Relaxed structures: AlGaSb2O8

Biaxial strain was applied to AlGaSb2O8 in the (001) plane. Positive strain is tensile. Indices refer to the conventional cell of the ordered crystal (P2). The atoms and the rest of the lattice relaxed, so that the only stress is the imposed one.

AlGaSb2O8 (P2), relaxed in r2SCAN+rVV10:
{"group": "P2", "cell": {"a": 4.489, "b": 5.492, "c": 4.968, "beta": 90.14}, "sites": [["Al", "1a", 0, 0.8503, 0], ["Ga", "1b", 0, 0.1519, 0.5], ["O", "2e", 0.2259, 0.8884, 0.3191], ["O", "2e", 0.2276, 0.1042, 0.8315], ["O", "2e", 0.2621, 0.6152, 0.8344], ["O", "2e", 0.269, 0.3893, 0.333], ["Sb", "1c", 0.5, 0.3308, 0], ["Sb", "1d", 0.5, 0.6731, 0.5]]}

AlGaSb2O8 (P2), -1% biaxial strain in the (001) plane, relaxed in r2SCAN:
{"group": "P2", "cell": {"a": 4.456, "b": 5.45, "c": 5.013, "beta": 90.04}, "sites": [["Al", "1a", 0, 0.8514, 0], ["Ga", "1b", 0, 0.1507, 0.5], ["O", "2e", 0.2261, 0.8882, 0.319], ["O", "2e", 0.2275, 0.1045, 0.8317], ["O", "2e", 0.2617, 0.6157, 0.8343], ["O", "2e", 0.2688, 0.3887, 0.3328], ["Sb", "1c", 0.5, 0.3321, 0], ["Sb", "1d", 0.5, 0.6718, 0.5]]}

AlGaSb2O8 (P2), -1% biaxial strain in the (001) plane, relaxed in PBEsol:
{"group": "P2", "cell": {"a": 4.469, "b": 5.462, "c": 5.027, "beta": 90.03}, "sites": [["Al", "1a", 0, 0.8501, 0], ["Ga", "1b", 0, 0.1517, 0.5], ["O", "2e", 0.2261, 0.8901, 0.3177], ["O", "2e", 0.2276, 0.1024, 0.8305], ["O", "2e", 0.2604, 0.6147, 0.8341], ["O", "2e", 0.2673, 0.3899, 0.3324], ["Sb", "1c", 0.5, 0.3309, 0], ["Sb", "1d", 0.5, 0.6731, 0.5]]}

AlGaSb2O8 (P2), -1% biaxial strain in the (001) plane, relaxed in r2SCAN+rVV10:
{"group": "P2", "cell": {"a": 4.444, "b": 5.437, "c": 5.003, "beta": 90.04}, "sites": [["Al", "1b", 0, 0.1491, 0.5], ["Ga", "1a", 0, 0.8489, 0], ["O", "2e", 0.2265, 0.1112, 0.1815], ["O", "2e", 0.2279, 0.8961, 0.6688], ["O", "2e", 0.2609, 0.3848, 0.6655], ["O", "2e", 0.2681, 0.6108, 0.167], ["Sb", "1c", 0.5, 0.3277, 0], ["Sb", "1d", 0.5, 0.6684, 0.5]]}

AlGaSb2O8 (P2), -0.5% biaxial strain in the (001) plane, relaxed in r2SCAN:
{"group": "P2", "cell": {"a": 4.479, "b": 5.478, "c": 4.995, "beta": 90.14}, "sites": [["Al", "1a", 0, 0.8511, 0], ["Ga", "1b", 0, 0.151, 0.5], ["O", "2e", 0.2258, 0.888, 0.3193], ["O", "2e", 0.2274, 0.1047, 0.8319], ["O", "2e", 0.2623, 0.6156, 0.8343], ["O", "2e", 0.2693, 0.3888, 0.3328], ["Sb", "1c", 0.5, 0.3317, 0], ["Sb", "1d", 0.5, 0.6722, 0.5]]}

AlGaSb2O8 (P2), -0.5% biaxial strain in the (001) plane, relaxed in PBEsol:
{"group": "P2", "cell": {"a": 4.491, "b": 5.489, "c": 5.009, "beta": 90.12}, "sites": [["Al", "1a", 0, 0.8499, 0], ["Ga", "1b", 0, 0.152, 0.5], ["O", "2e", 0.2258, 0.8899, 0.318], ["O", "2e", 0.2275, 0.1025, 0.8306], ["O", "2e", 0.261, 0.6147, 0.834], ["O", "2e", 0.2678, 0.39, 0.3324], ["Sb", "1c", 0.5, 0.3305, 0], ["Sb", "1d", 0.5, 0.6735, 0.5]]}

AlGaSb2O8 (P2), -0.5% biaxial strain in the (001) plane, relaxed in r2SCAN+rVV10:
{"group": "P2", "cell": {"a": 4.467, "b": 5.464, "c": 4.985, "beta": 90.05}, "sites": [["Al", "1a", 0, 0.8506, 0], ["Ga", "1b", 0, 0.1515, 0.5], ["O", "2e", 0.2262, 0.8886, 0.3188], ["O", "2e", 0.2278, 0.104, 0.8313], ["O", "2e", 0.2615, 0.6152, 0.8345], ["O", "2e", 0.2686, 0.3892, 0.333], ["Sb", "1c", 0.5, 0.3312, 0], ["Sb", "1d", 0.5, 0.6727, 0.5]]}

AlGaSb2O8 (P2), +0.5% biaxial strain in the (001) plane, relaxed in r2SCAN:
{"group": "P2", "cell": {"a": 4.524, "b": 5.533, "c": 4.96, "beta": 90.33}, "sites": [["Al", "1a", 0, 0.8506, 0], ["Ga", "1b", 0, 0.1517, 0.5], ["O", "2e", 0.2253, 0.8875, 0.3198], ["O", "2e", 0.227, 0.105, 0.8321], ["O", "2e", 0.2635, 0.6156, 0.8341], ["O", "2e", 0.2703, 0.3888, 0.3328], ["Sb", "1c", 0.5, 0.3309, 0], ["Sb", "1d", 0.5, 0.673, 0.5]]}

AlGaSb2O8 (P2), +0.5% biaxial strain in the (001) plane, relaxed in PBEsol:
{"group": "P2", "cell": {"a": 4.536, "b": 5.544, "c": 4.974, "beta": 90.31}, "sites": [["Al", "1a", 0, 0.8494, 0], ["Ga", "1b", 0, 0.1527, 0.5], ["O", "2e", 0.2253, 0.8895, 0.3186], ["O", "2e", 0.2271, 0.1029, 0.831], ["O", "2e", 0.2622, 0.6147, 0.834], ["O", "2e", 0.2688, 0.39, 0.3325], ["Sb", "1c", 0.5, 0.3297, 0], ["Sb", "1d", 0.5, 0.6742, 0.5]]}

AlGaSb2O8 (P2), +0.5% biaxial strain in the (001) plane, relaxed in r2SCAN+rVV10:
{"group": "P2", "cell": {"a": 4.512, "b": 5.519, "c": 4.95, "beta": 90.23}, "sites": [["Al", "1a", 0, 0.85, 0], ["Ga", "1b", 0, 0.1523, 0.5], ["O", "2e", 0.2256, 0.8881, 0.3194], ["O", "2e", 0.2275, 0.1044, 0.8317], ["O", "2e", 0.2627, 0.6151, 0.8344], ["O", "2e", 0.2695, 0.3893, 0.3331], ["Sb", "1c", 0.5, 0.3304, 0], ["Sb", "1d", 0.5, 0.6735, 0.5]]}

AlGaSb2O8 (P2), +1% biaxial strain in the (001) plane, relaxed in r2SCAN:
{"group": "P2", "cell": {"a": 4.547, "b": 5.56, "c": 4.944, "beta": 90.43}, "sites": [["Al", "1a", 0, 0.8503, 0], ["Ga", "1b", 0, 0.1521, 0.5], ["O", "2e", 0.225, 0.8872, 0.3201], ["O", "2e", 0.2268, 0.1053, 0.8323], ["O", "2e", 0.2641, 0.6156, 0.834], ["O", "2e", 0.2708, 0.3888, 0.3327], ["Sb", "1c", 0.5, 0.3305, 0], ["Sb", "1d", 0.5, 0.6733, 0.5]]}

AlGaSb2O8 (P2), +1% biaxial strain in the (001) plane, relaxed in PBEsol:
{"group": "P2", "cell": {"a": 4.559, "b": 5.572, "c": 4.956, "beta": 90.4}, "sites": [["Al", "1a", 0, 0.8491, 0], ["Ga", "1b", 0, 0.153, 0.5], ["O", "2e", 0.225, 0.8892, 0.3189], ["O", "2e", 0.2269, 0.1031, 0.8311], ["O", "2e", 0.2628, 0.6147, 0.8339], ["O", "2e", 0.2693, 0.39, 0.3325], ["Sb", "1c", 0.5, 0.3293, 0], ["Sb", "1d", 0.5, 0.6746, 0.5]]}

AlGaSb2O8 (P2), +1% biaxial strain in the (001) plane, relaxed in r2SCAN+rVV10:
{"group": "P2", "cell": {"a": 4.534, "b": 5.547, "c": 4.933, "beta": 90.33}, "sites": [["Al", "1a", 0, 0.8497, 0], ["Ga", "1b", 0, 0.1526, 0.5], ["O", "2e", 0.2254, 0.8879, 0.3197], ["O", "2e", 0.2273, 0.1046, 0.8318], ["O", "2e", 0.2633, 0.6151, 0.8343], ["O", "2e", 0.27, 0.3893, 0.3331], ["Sb", "1c", 0.5, 0.33, 0], ["Sb", "1d", 0.5, 0.6739, 0.5]]}

AlGaSb2O8 (P2), +1% biaxial strain in the (001) plane, other dimensions held, relaxed in r2SCAN:
{"group": "P2", "cell": {"a": 4.547, "b": 5.56, "c": 4.978, "beta": 90.24}, "sites": [["Al", "1a", 0, 0.8512, 0], ["Ga", "1b", 0, 0.1511, 0.5], ["O", "2e", 0.2248, 0.8867, 0.3203], ["O", "2e", 0.2266, 0.1059, 0.8325], ["O", "2e", 0.2645, 0.616, 0.8341], ["O", "2e", 0.2712, 0.3884, 0.3328], ["Sb", "1c", 0.5, 0.331, 0], ["Sb", "1d", 0.5, 0.6727, 0.5]]}

AlGaSb2O8 (P2), +1% biaxial strain in the (001) plane, other dimensions held, relaxed in PBEsol:
{"group": "P2", "cell": {"a": 4.559, "b": 5.572, "c": 4.991, "beta": 90.22}, "sites": [["Al", "1a", 0, 0.8501, 0], ["Ga", "1b", 0, 0.152, 0.5], ["O", "2e", 0.2248, 0.8886, 0.3191], ["O", "2e", 0.2267, 0.1038, 0.8314], ["O", "2e", 0.2632, 0.6152, 0.834], ["O", "2e", 0.2697, 0.3896, 0.3325], ["Sb", "1c", 0.5, 0.3299, 0], ["Sb", "1d", 0.5, 0.6739, 0.5]]}

AlGaSb2O8 (P2), +1% biaxial strain in the (001) plane, other dimensions held, relaxed in r2SCAN+rVV10:
{"group": "P2", "cell": {"a": 4.534, "b": 5.547, "c": 4.968, "beta": 90.14}, "sites": [["Al", "1a", 0, 0.8506, 0], ["Ga", "1b", 0, 0.1517, 0.5], ["O", "2e", 0.2252, 0.8873, 0.3199], ["O", "2e", 0.227, 0.1052, 0.832], ["O", "2e", 0.2637, 0.6155, 0.8344], ["O", "2e", 0.2705, 0.3889, 0.3331], ["Sb", "1c", 0.5, 0.3306, 0], ["Sb", "1d", 0.5, 0.6732, 0.5]]}
